Relaxed crystal structures

ZrNi3 (P63/mmc), relaxed in PBE:
{"group": "P6_3/mmc", "cell": {"a": 5.316, "c": 4.31}, "sites": [["Zr", "2c", "1/3", "2/3", 0.25], ["Ni", "6h", 0.844, 0.688, 0.25]]}

ZrNi (Cmcm), relaxed in PBE:
{"group": "Cmcm", "cell": {"a": 3.301, "b": 9.997, "c": 4.072}, "sites": [["Zr", "4c", 0, 0.361, 0.25], ["Ni", "4c", 0, 0.0831, 0.25]]}

HfZrNi (P4/mbm), relaxed in PBE:
{"group": "P4/mbm", "cell": {"a": 6.466, "c": 5.231}, "sites": [["Zr", "4g", 0.161, 0.661, 0], ["Hf", "4h", 0.6654, 0.1654, 0.5], ["Ni", "4e", 0, 0, 0.2518]]}

Hf2Ni (I4/mcm), relaxed in PBE:
{"group": "I4/mcm", "cell": {"a": 6.429, "c": 5.235}, "sites": [["Hf", "8h", 0.164, 0.664, 0], ["Ni", "4a", 0, 0, 0.25]]}

Zr3TaNi2 (Fmm2), relaxed in PBE:
{"group": "Fmm2", "cell": {"a": 5.12, "b": 9.082, "c": 9.102}, "sites": [["Ta", "4a", 0, 0, 0.165], ["Zr", "4a", 0, 0, 0.8417], ["Zr", "8c", 0, 0.3396, 0.0029], ["Ni", "8b", 0.25, 0.25, 0.2505]]}

Zr3TiNi2 (Fmm2), relaxed in PBE:
{"group": "Fmm2", "cell": {"a": 5.141, "b": 8.818, "c": 9.313}, "sites": [["Ti", "4a", 0, 0, 0.165], ["Zr", "4a", 0, 0, 0.8449], ["Zr", "8c", 0, 0.3358, 0.0061], ["Ni", "8b", 0.25, 0.25, 0.2529]]}

HfZrNi (P42/mcm), relaxed in PBE:
{"group": "P4_2/mcm", "cell": {"a": 6.468, "c": 5.232}, "sites": [["Zr", "4i", 0.165, 0.165, 0], ["Hf", "4j", 0.662, 0.662, 0.5], ["Ni", "4e", 0, 0.5, 0.25]]}

Hf4Zr2Ni3 (I4/mcm), relaxed in PBE:
{"group": "I4/mcm", "cell": {"a": 6.453, "c": 15.716}, "sites": [["Zr", "8h", 0.161, 0.661, 0], ["Hf", "16l", 0.1649, 0.6649, 0.333], ["Ni", "4a", 0, 0, 0.25], ["Ni", "8f", 0, 0, 0.0842]]}
